Relaxed structures from a DFT study of the etch step (*O)3SiCl + H2O(g) → (*O)2SiCl(OH) + *OH (H2O breaking the Si-O back bond) on α-cristobalite SiO2(101) with 4.9 single silanols per nm²

They can include metastable forms, forms that only their symmetry keeps from distorting, and reference structures, such as a clean host or a free molecule. Many lattices were held, and may come from another functional. Learned potentials proposed many of the starting structures, and made any amorphous part.

A slab (1 Cl, 17 H, 64 O and 32 Si atoms), relaxed in r2SCAN+rVV10 with the first 40 atoms held:
114
Lattice="12.8567 0 0 -2.0524 12.6918 0 0 0 25" pbc="T T F"
H 7.08 2.814 6
H 3.353 5.987 6
H -0.375 9.16 6
H 8.755 12.333 6
H 1.73 0.184 6.474
H 10.859 3.357 6.474
H 7.132 6.53 6.474
H 3.405 9.703 6.474
O 5.86 1.102 7.332
O 2.133 4.275 7.332
O 11.262 7.448 7.332
O 7.535 10.621 7.332
Si 6.589 2.542 7.355
Si 2.862 5.715 7.355
Si -0.866 8.888 7.355
Si 8.264 12.061 7.355
Si 2.254 0.295 7.843
O 9.267 0.518 7.774
Si 11.383 3.467 7.843
O 5.539 3.691 7.774
Si 7.656 6.64 7.843
O 1.812 6.864 7.774
Si 3.929 9.813 7.843
O 10.941 10.037 7.774
O 0 2.816 7.898
O 9.129 5.989 7.898
O 5.402 9.162 7.898
O 1.675 12.335 7.898
Si 5.232 0.017 8.345
O 2.383 1.84 8.29
Si 1.505 3.19 8.345
O 11.512 5.013 8.29
Si 10.634 6.363 8.345
O 7.785 8.186 8.29
Si 6.907 9.536 8.345
O 4.058 11.358 8.29
O 7.806 2.577 8.414
O 4.078 5.75 8.414
O 0.351 8.923 8.414
O 9.481 12.096 8.414
Si 5.383 4.896 8.848
Si 9.101 1.717 8.851
O 10.41 2.668 8.867
O 6.683 5.853 8.865
Si 1.651 8.067 8.855
O 2.955 9.02 8.866
Si 10.774 11.238 8.852
O -0.775 12.188 8.868
O 5.277 0.622 9.831
O 10.678 6.997 9.825
O 6.903 10.225 9.808
O 1.557 3.77 9.859
O 8.858 1.135 10.335
O 10.521 10.667 10.344
O 5.211 4.346 10.356
O 1.465 7.506 10.362
O 9.339 5.209 11.205
O 5.471 8.533 11.163
O 1.661 11.674 11.221
Si 4.594 0.345 11.259
O 0.157 2.075 11.301
Si 0.948 3.49 11.328
Si 10.042 6.668 11.264
Si 6.248 9.969 11.257
O 3.651 1.618 11.575
O 8.961 7.813 11.624
O -0.066 4.701 11.677
O 5.247 11.123 11.735
O 10.888 0.619 11.94
Si 9.404 1.249 11.852
Si 5.724 4.555 11.877
Si 1.941 7.71 11.898
Si 11.034 10.774 11.874
O -0.351 10.133 11.993
O 7.196 3.946 12.102
O 3.429 7.117 12.127
O 9.525 2.801 12.302
O 5.82 6.129 12.271
Si 4.975 7.499 12.302
O 2.04 9.267 12.318
O 7.446 9.876 12.346
Si 1.15 10.619 12.349
O 5.715 0.255 12.402
Si 12.393 1.018 12.356
Si 8.76 4.219 12.364
O 11.21 6.712 12.381
O -1.691 12.316 12.366
O 2.089 3.468 12.482
Si 8.725 8.975 12.727
O 8.446 0.41 12.833
Si 3.481 2.69 12.78
O 4.688 3.769 12.828
Si -0.327 5.863 12.774
O 0.93 6.878 12.848
O 10.019 9.942 12.825
Si 5.014 12.255 12.964
O 12.491 1.761 13.805
O 8.989 4.947 13.808
O 5.236 8.268 13.755
O 1.299 11.252 13.832
H 4.961 9.876 13.915
H 1.119 12.19 13.974
H 6.148 8.164 14.087
O 8.31 8.274 14.146
O 4.903 10.871 14.103
O 3.409 1.9 14.199
H 9.892 4.906 14.156
O -0.687 5.185 14.212
H 8.659 7.388 14.305
H -0.256 4.346 14.411
H 12.363 1.227 14.594
H 4.273 1.696 14.594
Cl 6.608 0.651 14.989
H 4.622 11.137 14.999

A slab (1 Cl, 17 H, 64 O and 32 Si atoms), relaxed in r2SCAN+rVV10 with the first 40 atoms held:
114
Lattice="12.8567 0 0 -2.0524 12.6918 0 0 0 25" pbc="T T F"
H 7.08 2.814 6
H 3.353 5.987 6
H -0.375 9.16 6
H 8.755 12.333 6
H 1.73 0.184 6.474
H 10.859 3.357 6.474
H 7.132 6.53 6.474
H 3.405 9.703 6.474
O 5.86 1.102 7.332
O 2.133 4.275 7.332
O 11.262 7.448 7.332
O 7.535 10.621 7.332
Si 6.589 2.542 7.355
Si 2.862 5.715 7.355
Si -0.866 8.888 7.355
Si 8.264 12.061 7.355
Si 2.254 0.295 7.843
O 9.267 0.518 7.774
Si 11.383 3.467 7.843
O 5.539 3.691 7.774
Si 7.656 6.64 7.843
O 1.812 6.864 7.774
Si 3.929 9.813 7.843
O 10.941 10.037 7.774
O 0 2.816 7.898
O 9.129 5.989 7.898
O 5.402 9.162 7.898
O 1.675 12.335 7.898
Si 5.232 0.017 8.345
O 2.383 1.84 8.29
Si 1.505 3.19 8.345
O 11.512 5.013 8.29
Si 10.634 6.363 8.345
O 7.785 8.186 8.29
Si 6.907 9.536 8.345
O 4.058 11.358 8.29
O 7.806 2.577 8.414
O 4.078 5.75 8.414
O 0.351 8.923 8.414
O 9.481 12.096 8.414
Si 5.382 4.894 8.849
Si 9.099 1.717 8.851
O 10.409 2.667 8.867
O 6.684 5.846 8.864
Si 1.651 8.068 8.854
O 2.956 9.019 8.866
Si 10.78 11.24 8.853
O -0.771 12.193 8.868
O 5.261 0.667 9.82
O 1.527 3.782 9.849
O 10.673 7.004 9.823
O 6.919 10.182 9.819
O 8.852 1.144 10.343
O 5.206 4.311 10.345
O 1.443 7.521 10.361
O 10.588 10.686 10.361
O 9.207 5.347 11.229
O 5.681 8.315 11.199
Si 4.577 0.472 11.255
O 0.002 2.163 11.283
Si 0.845 3.548 11.289
Si 10.006 6.757 11.266
Si 6.271 9.832 11.253
O 1.851 11.698 11.334
O 3.438 1.604 11.493
O -0.139 4.788 11.597
O 8.993 7.962 11.605
O 5.085 10.879 11.568
Si 9.362 1.356 11.858
Si 5.688 4.465 11.882
Si 1.961 7.696 11.888
Si 11.069 10.875 11.896
O 3.444 7.087 12.04
O 10.796 0.642 12.051
O 7.17 3.853 12.107
O -0.291 10.308 12.099
O 9.58 2.923 12.198
Si 8.711 4.279 12.348
O 2.052 9.249 12.336
O -1.716 12.434 12.337
O 5.686 0.759 12.395
Si 12.314 1.097 12.369
O 5.781 5.994 12.362
O 11.172 6.768 12.392
Si 4.996 7.405 12.356
O 7.441 9.951 12.373
Si 1.257 10.644 12.415
O 1.977 3.518 12.453
H 4.829 10.884 12.509
Si 3.335 2.677 12.71
Si -0.361 5.908 12.747
Si 8.75 9.085 12.749
O 4.617 3.655 12.781
O 0.925 6.885 12.837
O 10.041 10.064 12.845
O 8.312 0.69 12.894
Si 6.834 0.514 13.483
O 12.455 1.852 13.811
O 8.925 4.938 13.824
O 5.098 8.149 13.792
O 1.522 11.265 13.907
O 3.235 1.865 14.125
H 5.982 8.313 14.147
O 4.632 11.708 14.11
H 1.164 12.148 14.075
H 9.836 4.918 14.153
O -0.712 5.182 14.164
O 8.411 8.372 14.172
H -0.289 4.331 14.33
H 8.727 7.471 14.307
H 3.737 11.449 14.382
H 12.368 1.318 14.604
H 3.991 2.006 14.709
Cl 6.562 1.881 14.985

A slab (1 Cl, 17 H, 64 O and 32 Si atoms), relaxed in r2SCAN+rVV10 with the first 40 atoms held:
114
Lattice="12.8567 0 0 -2.0524 12.6918 0 0 0 25" pbc="T T F"
H 7.08 2.814 6
H 3.353 5.987 6
H -0.375 9.16 6
H 8.755 12.333 6
H 1.73 0.184 6.474
H 10.859 3.357 6.474
H 7.132 6.53 6.474
H 3.405 9.703 6.474
O 5.86 1.102 7.332
O 2.133 4.275 7.332
O 11.262 7.448 7.332
O 7.535 10.621 7.332
Si 6.589 2.542 7.355
Si 2.862 5.715 7.355
Si -0.866 8.888 7.355
Si 8.264 12.061 7.355
Si 2.254 0.295 7.843
O 9.267 0.518 7.774
Si 11.383 3.467 7.843
O 5.539 3.691 7.774
Si 7.656 6.64 7.843
O 1.812 6.864 7.774
Si 3.929 9.813 7.843
O 10.941 10.037 7.774
O 0 2.816 7.898
O 9.129 5.989 7.898
O 5.402 9.162 7.898
O 1.675 12.335 7.898
Si 5.232 0.017 8.345
O 2.383 1.84 8.29
Si 1.505 3.19 8.345
O 11.512 5.013 8.29
Si 10.634 6.363 8.345
O 7.785 8.186 8.29
Si 6.907 9.536 8.345
O 4.058 11.358 8.29
O 7.806 2.577 8.414
O 4.078 5.75 8.414
O 0.351 8.923 8.414
O 9.481 12.096 8.414
Si 9.11 1.723 8.847
Si 1.647 8.063 8.849
O 10.409 2.679 8.864
Si 5.378 4.893 8.855
O 6.68 5.849 8.865
O 2.953 9.017 8.868
Si 10.778 11.237 8.853
O -0.773 12.19 8.866
O 5.261 0.629 9.839
O 1.542 3.838 9.821
O 10.672 7.019 9.816
O 6.894 10.16 9.837
O 8.943 1.155 10.349
O 1.427 7.459 10.331
O 10.551 10.671 10.347
O 5.194 4.322 10.357
O 0.13 2.143 11.229
O 9.178 5.373 11.2
Si 4.601 0.406 11.293
Si 0.883 3.576 11.264
Si 9.988 6.775 11.25
O 5.458 8.551 11.346
Si 6.271 9.952 11.309
O 1.74 11.701 11.308
O 3.603 1.638 11.606
O -0.158 4.767 11.599
O 8.981 7.987 11.585
O 5.283 11.185 11.665
Si 9.446 1.411 11.868
Si 5.677 4.535 11.891
Si 1.914 7.668 11.859
Si 11.075 10.85 11.871
O -0.316 10.204 12.025
O 10.902 0.777 12.132
O 7.152 3.927 12.13
O 3.381 7.028 12.074
O 9.567 2.98 12.221
O 2.058 9.23 12.222
O 5.787 6.104 12.267
O -1.645 12.412 12.269
O 5.769 0.442 12.421
Si 12.459 1.114 12.376
O 2.042 3.617 12.393
Si 8.695 4.333 12.351
O 11.143 6.758 12.384
Si 4.902 7.448 12.397
O 7.457 9.971 12.403
Si 1.212 10.602 12.384
Si -0.396 5.892 12.741
O 8.373 0.677 12.827
Si 3.363 2.754 12.755
O 4.633 3.752 12.848
O 0.873 6.895 12.835
Si 8.764 9.087 12.759
O 10.042 10.075 12.847
Si 5.08 12.346 12.774
O -0.162 1.812 13.831
O 8.921 5.029 13.809
O 4.953 8.043 13.917
O 1.405 11.206 13.868
H 0.741 1.755 14.177
O 3.002 2.036 14.171
H 9.822 4.976 14.16
O -0.739 5.171 14.162
O 8.432 8.345 14.165
H -0.391 4.282 14.3
H 8.706 7.425 14.261
H 5.821 8.281 14.27
H 3.458 1.215 14.395
H 1.836 10.577 14.498
Cl 4.901 11.534 14.622
H 3.426 8.938 14.854
O 2.634 9.255 15.32
H 2.093 8.469 15.45

A slab (1 Cl, 17 H, 64 O and 32 Si atoms), relaxed in r2SCAN+rVV10 with the first 40 atoms held:
114
Lattice="12.8567 0 0 -2.0524 12.6918 0 0 0 25" pbc="T T F"
H 7.08 2.814 6
H 3.353 5.987 6
H -0.375 9.16 6
H 8.755 12.333 6
H 1.73 0.184 6.474
H 10.859 3.357 6.474
H 7.132 6.53 6.474
H 3.405 9.703 6.474
O 5.86 1.102 7.332
O 2.133 4.275 7.332
O 11.262 7.448 7.332
O 7.535 10.621 7.332
Si 6.589 2.542 7.355
Si 2.862 5.715 7.355
Si -0.866 8.888 7.355
Si 8.264 12.061 7.355
Si 2.254 0.295 7.843
O 9.267 0.518 7.774
Si 11.383 3.467 7.843
O 5.539 3.691 7.774
Si 7.656 6.64 7.843
O 1.812 6.864 7.774
Si 3.929 9.813 7.843
O 10.941 10.037 7.774
O 0 2.816 7.898
O 9.129 5.989 7.898
O 5.402 9.162 7.898
O 1.675 12.335 7.898
Si 5.232 0.017 8.345
O 2.383 1.84 8.29
Si 1.505 3.19 8.345
O 11.512 5.013 8.29
Si 10.634 6.363 8.345
O 7.785 8.186 8.29
Si 6.907 9.536 8.345
O 4.058 11.358 8.29
O 7.806 2.577 8.414
O 4.078 5.75 8.414
O 0.351 8.923 8.414
O 9.481 12.096 8.414
Si 9.112 1.723 8.848
Si 10.777 11.238 8.849
O 10.41 2.681 8.865
Si 5.378 4.891 8.855
O 6.679 5.849 8.864
Si 1.649 8.062 8.851
O 2.95 9.023 8.868
O -0.77 12.186 8.869
O 1.535 3.871 9.798
O 10.681 7.026 9.812
O 6.914 10.168 9.832
O 5.213 0.603 9.859
O 5.203 4.296 10.348
O 1.447 7.464 10.338
O 10.533 10.671 10.341
O 8.968 1.159 10.356
O 0.215 2.127 11.222
Si 0.901 3.596 11.247
O 9.198 5.373 11.19
Si 10.003 6.776 11.247
O 5.452 8.568 11.319
Si 6.284 9.952 11.3
Si 4.621 0.444 11.354
O 1.779 11.727 11.483
O -0.188 4.741 11.588
O 8.993 7.986 11.582
O 5.312 11.202 11.646
O 3.633 1.666 11.703
Si 9.501 1.419 11.866
Si 5.705 4.542 11.873
Si 1.943 7.634 11.87
Si 11.07 10.84 11.857
O -0.324 10.163 11.973
O 10.966 0.805 12.125
O 7.176 3.917 12.113
O 3.419 7.025 12.075
O 9.598 2.988 12.223
O 5.843 6.119 12.184
O 2.081 3.71 12.335
Si 8.714 4.335 12.342
O 2.049 9.198 12.269
O -1.609 12.392 12.267
O 5.844 0.487 12.424
Si 12.529 1.117 12.377
O 11.159 6.764 12.379
Si 4.945 7.449 12.387
O 7.465 9.963 12.401
Si 1.182 10.548 12.403
Si -0.395 5.871 12.733
O 8.452 0.663 12.838
Si 3.364 2.84 12.806
O 0.895 6.847 12.822
Si 8.772 9.079 12.759
Si 5.141 12.36 12.756
O 4.668 3.801 12.866
O 10.049 10.072 12.85
O -0.073 1.812 13.826
O 8.935 5.038 13.798
O 5.055 8.006 13.901
O 1.246 11.069 13.957
H 0.852 1.844 14.129
H 9.838 4.986 14.147
O 2.907 2.25 14.231
O -0.759 5.16 14.153
H 8.699 7.4 14.238
H 5.933 8.206 14.247
O 8.453 8.331 14.164
H -0.375 4.291 14.326
H 1.057 10.401 14.623
Cl 4.949 11.514 14.6
H 3.493 1.635 14.755
H 2 12.381 14.947
O 4.279 0.455 15.508
H 5.242 0.474 15.515

A slab (1 Cl, 17 H, 64 O and 32 Si atoms), relaxed in r2SCAN+rVV10 with the first 40 atoms held:
114
Lattice="12.8567 0 0 -2.0524 12.6918 0 0 0 25" pbc="T T F"
H 7.08 2.814 6
H 3.353 5.987 6
H -0.375 9.16 6
H 8.755 12.333 6
H 1.73 0.184 6.474
H 10.859 3.357 6.474
H 7.132 6.53 6.474
H 3.405 9.703 6.474
O 5.86 1.102 7.332
O 2.133 4.275 7.332
O 11.262 7.448 7.332
O 7.535 10.621 7.332
Si 6.589 2.542 7.355
Si 2.862 5.715 7.355
Si -0.866 8.888 7.355
Si 8.264 12.061 7.355
Si 2.254 0.295 7.843
O 9.267 0.518 7.774
Si 11.383 3.467 7.843
O 5.539 3.691 7.774
Si 7.656 6.64 7.843
O 1.812 6.864 7.774
Si 3.929 9.813 7.843
O 10.941 10.037 7.774
O 0 2.816 7.898
O 9.129 5.989 7.898
O 5.402 9.162 7.898
O 1.675 12.335 7.898
Si 5.232 0.017 8.345
O 2.383 1.84 8.29
Si 1.505 3.19 8.345
O 11.512 5.013 8.29
Si 10.634 6.363 8.345
O 7.785 8.186 8.29
Si 6.907 9.536 8.345
O 4.058 11.358 8.29
O 7.806 2.577 8.414
O 4.078 5.75 8.414
O 0.351 8.923 8.414
O 9.481 12.096 8.414
Si 9.112 1.722 8.849
Si 10.778 11.239 8.844
O 10.409 2.681 8.865
Si 5.377 4.891 8.857
O 6.679 5.848 8.865
Si 1.647 8.062 8.85
O 2.95 9.022 8.868
O -0.769 12.187 8.868
O 1.548 3.876 9.795
O 10.656 7.018 9.819
O 6.937 10.155 9.836
O 5.223 0.602 9.859
O 1.429 7.476 10.338
O 10.544 10.667 10.333
O 8.971 1.139 10.351
O 5.191 4.308 10.353
O 0.224 2.125 11.197
Si 0.918 3.588 11.243
O 9.219 5.368 11.244
Si 10.017 6.775 11.279
O 5.473 8.543 11.318
Si 6.324 9.918 11.304
Si 4.649 0.416 11.357
O 1.849 11.676 11.477
O -0.168 4.729 11.595
O 9.015 7.984 11.646
O 5.333 11.16 11.646
O 3.639 1.612 11.726
Si -1.751 10.849 11.836
Si 9.525 1.394 11.856
Si 5.712 4.512 11.877
Si 1.957 7.612 11.861
O -0.294 10.151 11.943
O 3.437 6.994 12.001
O 10.993 0.778 12.099
O 7.183 3.876 12.065
O 9.611 2.96 12.208
O 5.842 6.08 12.245
O -1.553 12.403 12.232
O 2.102 3.677 12.329
O 2.077 9.17 12.3
O 5.881 0.465 12.42
Si 12.553 1.11 12.352
Si 8.713 4.298 12.357
O 11.204 6.764 12.377
Si 4.954 7.419 12.372
O 7.485 9.928 12.421
Si 1.206 10.523 12.397
Si -0.369 5.856 12.745
Si 5.174 12.332 12.736
O 8.49 0.62 12.838
Si 3.374 2.803 12.813
O 0.934 6.818 12.829
Si 8.83 9.103 12.81
O 10.088 10.119 12.847
O 4.687 3.75 12.868
O -0.061 1.802 13.804
O 8.844 4.928 13.844
O 5.142 7.946 13.894
O 1.232 11.076 13.942
H 0.862 1.834 14.116
H 4.921 8.858 14.111
O 2.909 2.225 14.241
O -0.724 5.148 14.163
H 9.737 5.059 14.191
H -0.388 4.255 14.311
O 8.726 8.46 14.285
H 8.065 7.777 14.438
H 0.767 10.536 14.589
Cl 4.969 11.451 14.582
H 3.49 1.609 14.765
H 2.048 12.346 14.955
O 4.292 0.425 15.522
H 5.252 0.469 15.569

A slab (1 Cl, 17 H, 64 O and 32 Si atoms), relaxed in r2SCAN+rVV10 with the first 40 atoms held:
114
Lattice="12.8567 0 0 -2.0524 12.6918 0 0 0 25" pbc="T T F"
H 7.08 2.814 6
H 3.353 5.987 6
H -0.375 9.16 6
H 8.755 12.333 6
H 1.73 0.184 6.474
H 10.859 3.357 6.474
H 7.132 6.53 6.474
H 3.405 9.703 6.474
O 5.86 1.102 7.332
O 2.133 4.275 7.332
O 11.262 7.448 7.332
O 7.535 10.621 7.332
Si 6.589 2.542 7.355
Si 2.862 5.715 7.355
Si -0.866 8.888 7.355
Si 8.264 12.061 7.355
Si 2.254 0.295 7.843
O 9.267 0.518 7.774
Si 11.383 3.467 7.843
O 5.539 3.691 7.774
Si 7.656 6.64 7.843
O 1.812 6.864 7.774
Si 3.929 9.813 7.843
O 10.941 10.037 7.774
O 0 2.816 7.898
O 9.129 5.989 7.898
O 5.402 9.162 7.898
O 1.675 12.335 7.898
Si 5.232 0.017 8.345
O 2.383 1.84 8.29
Si 1.505 3.19 8.345
O 11.512 5.013 8.29
Si 10.634 6.363 8.345
O 7.785 8.186 8.29
Si 6.907 9.536 8.345
O 4.058 11.358 8.29
O 7.806 2.577 8.414
O 4.078 5.75 8.414
O 0.351 8.923 8.414
O 9.481 12.096 8.414
Si 9.108 1.722 8.845
Si 5.38 4.892 8.85
O 10.41 2.676 8.866
O 6.68 5.85 8.865
Si 1.65 8.062 8.86
O 2.952 9.022 8.865
Si 10.776 11.238 8.851
O -0.772 12.189 8.868
O 5.255 0.632 9.839
O 1.541 3.82 9.831
O 10.668 7.022 9.814
O 6.902 10.177 9.829
O 8.916 1.147 10.341
O 5.207 4.295 10.342
O 10.531 10.681 10.346
O 1.467 7.475 10.353
O 0.132 2.118 11.241
O 9.2 5.354 11.197
Si 4.607 0.411 11.295
Si 0.885 3.553 11.277
Si 9.993 6.766 11.25
O 5.457 8.561 11.31
Si 6.269 9.959 11.295
O 1.744 11.706 11.326
O 3.597 1.633 11.616
O -0.156 4.738 11.619
O 8.975 7.968 11.592
O 5.281 11.19 11.655
Si 9.44 1.386 11.852
Si 5.711 4.541 11.863
Si 1.939 7.672 11.898
Si 11.063 10.833 11.868
O -0.327 10.184 11.986
O 10.894 0.726 12.07
O 7.174 3.913 12.123
O 3.415 7.056 12.121
O 9.587 2.952 12.208
O 5.829 6.112 12.193
Si 8.722 4.31 12.346
O 2.049 9.242 12.253
O -1.642 12.39 12.3
O 5.772 0.446 12.421
Si 12.436 1.082 12.364
O 2.043 3.571 12.412
O 11.154 6.759 12.374
Si 4.951 7.456 12.39
O 7.456 9.972 12.39
Si 1.188 10.594 12.372
Si -0.392 5.887 12.744
O 8.377 0.664 12.832
Si 3.405 2.768 12.752
O 4.655 3.786 12.836
O 0.887 6.866 12.823
Si 8.752 9.078 12.754
O 10.039 10.054 12.846
Si 5.079 12.337 12.776
O -0.254 1.78 13.83
O 8.953 4.992 13.808
O 5.126 8.022 13.901
O 1.328 11.136 13.897
H 9.864 4.965 14.14
H 1.266 12.079 14.079
O 3.205 1.991 14.178
O -0.78 5.178 14.16
H 6.022 8.207 14.214
O 8.386 8.351 14.161
H 0.568 1.598 14.299
H 8.736 7.466 14.316
H -0.381 4.322 14.351
Cl 4.875 11.514 14.614
H 3.696 2.321 14.935
H 3.493 8.59 14.933
H 2.316 9.558 15.024
O 2.597 8.673 15.284

A slab (1 Cl, 17 H, 64 O and 32 Si atoms), relaxed in r2SCAN+rVV10 with the first 40 atoms held:
114
Lattice="12.8567 0 0 -2.0524 12.6918 0 0 0 25" pbc="T T F"
H 7.08 2.814 6
H 3.353 5.987 6
H -0.375 9.16 6
H 8.755 12.333 6
H 1.73 0.184 6.474
H 10.859 3.357 6.474
H 7.132 6.53 6.474
H 3.405 9.703 6.474
O 5.86 1.102 7.332
O 2.133 4.275 7.332
O 11.262 7.448 7.332
O 7.535 10.621 7.332
Si 6.589 2.542 7.355
Si 2.862 5.715 7.355
Si -0.866 8.888 7.355
Si 8.264 12.061 7.355
Si 2.254 0.295 7.843
O 9.267 0.518 7.774
Si 11.383 3.467 7.843
O 5.539 3.691 7.774
Si 7.656 6.64 7.843
O 1.812 6.864 7.774
Si 3.929 9.813 7.843
O 10.941 10.037 7.774
O 0 2.816 7.898
O 9.129 5.989 7.898
O 5.402 9.162 7.898
O 1.675 12.335 7.898
Si 5.232 0.017 8.345
O 2.383 1.84 8.29
Si 1.505 3.19 8.345
O 11.512 5.013 8.29
Si 10.634 6.363 8.345
O 7.785 8.186 8.29
Si 6.907 9.536 8.345
O 4.058 11.358 8.29
O 7.806 2.577 8.414
O 4.078 5.75 8.414
O 0.351 8.923 8.414
O 9.481 12.096 8.414
Si 9.104 1.717 8.859
O 10.406 2.674 8.863
Si 5.38 4.893 8.852
O 6.681 5.848 8.863
Si 1.649 8.063 8.852
O 2.953 9.028 8.877
Si 10.782 11.239 8.853
O -0.77 12.193 8.866
O 5.235 0.651 9.832
O 1.522 3.835 9.821
O 10.651 7.012 9.822
O 6.914 10.172 9.824
O 5.193 4.312 10.347
O 1.448 7.476 10.341
O 8.912 1.139 10.356
O 10.606 10.663 10.351
O 0.01 2.197 11.22
Si 0.817 3.601 11.248
O 5.613 8.325 11.182
Si 6.246 9.819 11.247
Si 4.586 0.487 11.298
O 9.138 5.418 11.253
Si 9.971 6.808 11.268
H 4.179 10.651 11.252
O 1.923 11.679 11.389
O 3.443 1.603 11.563
O -0.186 4.826 11.56
O 8.987 8.045 11.592
O 5.047 10.863 11.621
Si 9.393 1.402 11.882
Si 5.672 4.462 11.889
Si 1.948 7.67 11.87
Si 11.088 10.907 11.881
O 7.152 3.854 12.108
O 3.426 7.052 12.059
O -0.284 10.315 12.115
O 10.842 0.746 12.153
O 9.576 2.983 12.17
O 2.081 9.239 12.235
O -1.663 12.478 12.23
O 5.731 0.751 12.396
Si 12.389 1.146 12.369
O 1.964 3.61 12.391
Si 8.681 4.315 12.357
O 5.781 6 12.354
O 11.138 6.807 12.394
Si 4.975 7.392 12.36
O 7.39 9.996 12.372
Si 1.265 10.621 12.445
Si 3.282 2.737 12.726
Si -0.401 5.928 12.732
Si 8.735 9.164 12.741
O 4.6 3.665 12.794
O 0.89 6.904 12.826
O 10.017 10.15 12.833
O 8.331 0.713 12.882
Si 6.866 0.483 13.506
H 4.856 10.982 13.671
O -0.221 1.83 13.828
O 8.887 4.947 13.842
O 5.107 8.164 13.78
O 1.426 11.183 13.954
O -0.747 5.189 14.14
H 0.671 1.728 14.192
O 2.948 2.077 14.173
H 9.786 4.897 14.195
H 5.988 8.226 14.173
O 8.379 8.458 14.162
O 4.601 11.734 14.226
H -0.345 4.327 14.305
H 2.327 11.235 14.304
H 8.843 7.65 14.402
H 3.667 1.679 14.674
Cl 6.547 1.832 15.001

A slab (1 Cl, 17 H, 64 O and 32 Si atoms), relaxed in r2SCAN+rVV10 with the first 40 atoms held:
114
Lattice="12.8567 0 0 -2.0524 12.6918 0 0 0 25" pbc="T T F"
H 7.08 2.814 6
H 3.353 5.987 6
H -0.375 9.16 6
H 8.755 12.333 6
H 1.73 0.184 6.474
H 10.859 3.357 6.474
H 7.132 6.53 6.474
H 3.405 9.703 6.474
O 5.86 1.102 7.332
O 2.133 4.275 7.332
O 11.262 7.448 7.332
O 7.535 10.621 7.332
Si 6.589 2.542 7.355
Si 2.862 5.715 7.355
Si -0.866 8.888 7.355
Si 8.264 12.061 7.355
Si 2.254 0.295 7.843
O 9.267 0.518 7.774
Si 11.383 3.467 7.843
O 5.539 3.691 7.774
Si 7.656 6.64 7.843
O 1.812 6.864 7.774
Si 3.929 9.813 7.843
O 10.941 10.037 7.774
O 0 2.816 7.898
O 9.129 5.989 7.898
O 5.402 9.162 7.898
O 1.675 12.335 7.898
Si 5.232 0.017 8.345
O 2.383 1.84 8.29
Si 1.505 3.19 8.345
O 11.512 5.013 8.29
Si 10.634 6.363 8.345
O 7.785 8.186 8.29
Si 6.907 9.536 8.345
O 4.058 11.358 8.29
O 7.806 2.577 8.414
O 4.078 5.75 8.414
O 0.351 8.923 8.414
O 9.481 12.096 8.414
Si 9.104 1.718 8.859
O 10.407 2.673 8.863
Si 5.377 4.891 8.855
O 6.68 5.845 8.865
Si 1.645 8.065 8.85
O 2.957 9.022 8.879
Si 10.785 11.24 8.852
O -0.768 12.195 8.864
O 5.27 0.659 9.826
O 1.537 3.841 9.816
O 10.64 7.003 9.826
O 6.919 10.132 9.843
O 1.403 7.499 10.341
O 8.907 1.145 10.357
O 5.163 4.32 10.351
O 10.629 10.675 10.354
O 0.021 2.181 11.18
Si 0.83 3.582 11.237
O 5.646 8.283 11.246
H 4.251 10.667 11.235
Si 4.625 0.439 11.282
O 9.144 5.395 11.267
Si 9.977 6.787 11.282
Si 6.297 9.775 11.289
O 2.019 11.603 11.325
O 3.433 1.503 11.548
O -0.176 4.796 11.561
O 8.998 8.022 11.625
O 5.101 10.822 11.668
Si 9.391 1.391 11.885
Si 5.633 4.412 11.9
Si 1.923 7.642 11.866
Si -1.736 10.928 11.88
O 3.398 6.994 11.975
O 10.849 0.746 12.134
O 7.127 3.831 12.072
O -0.239 10.357 12.107
O 9.551 2.969 12.206
O -1.644 12.497 12.241
Si 12.391 1.156 12.348
O 2.079 9.194 12.302
O 5.743 0.72 12.4
O 1.982 3.564 12.374
Si 8.648 4.301 12.363
O 5.703 5.934 12.436
O 11.157 6.774 12.389
Si 4.929 7.343 12.355
O 7.441 9.944 12.409
Si 1.317 10.617 12.424
Si 3.262 2.636 12.709
Si -0.398 5.884 12.743
O 4.585 3.56 12.786
O 0.896 6.861 12.837
Si 8.812 9.146 12.789
O 10.067 10.165 12.831
O 8.346 0.663 12.874
Si 6.883 0.465 13.514
O 5.061 8.176 13.747
H 4.893 10.969 13.696
O -0.233 1.883 13.791
O 8.762 4.94 13.85
O 1.52 11.282 13.895
H 0.666 1.808 14.146
O 2.875 1.935 14.126
O -0.724 5.13 14.143
H -0.466 4.201 14.22
H 9.65 5.041 14.216
H 2.434 11.296 14.226
O 4.595 11.717 14.236
O 8.727 8.485 14.259
H 3.307 1.107 14.367
H 8.194 7.691 14.364
H 4.73 7.79 14.562
Cl 6.603 1.833 14.988
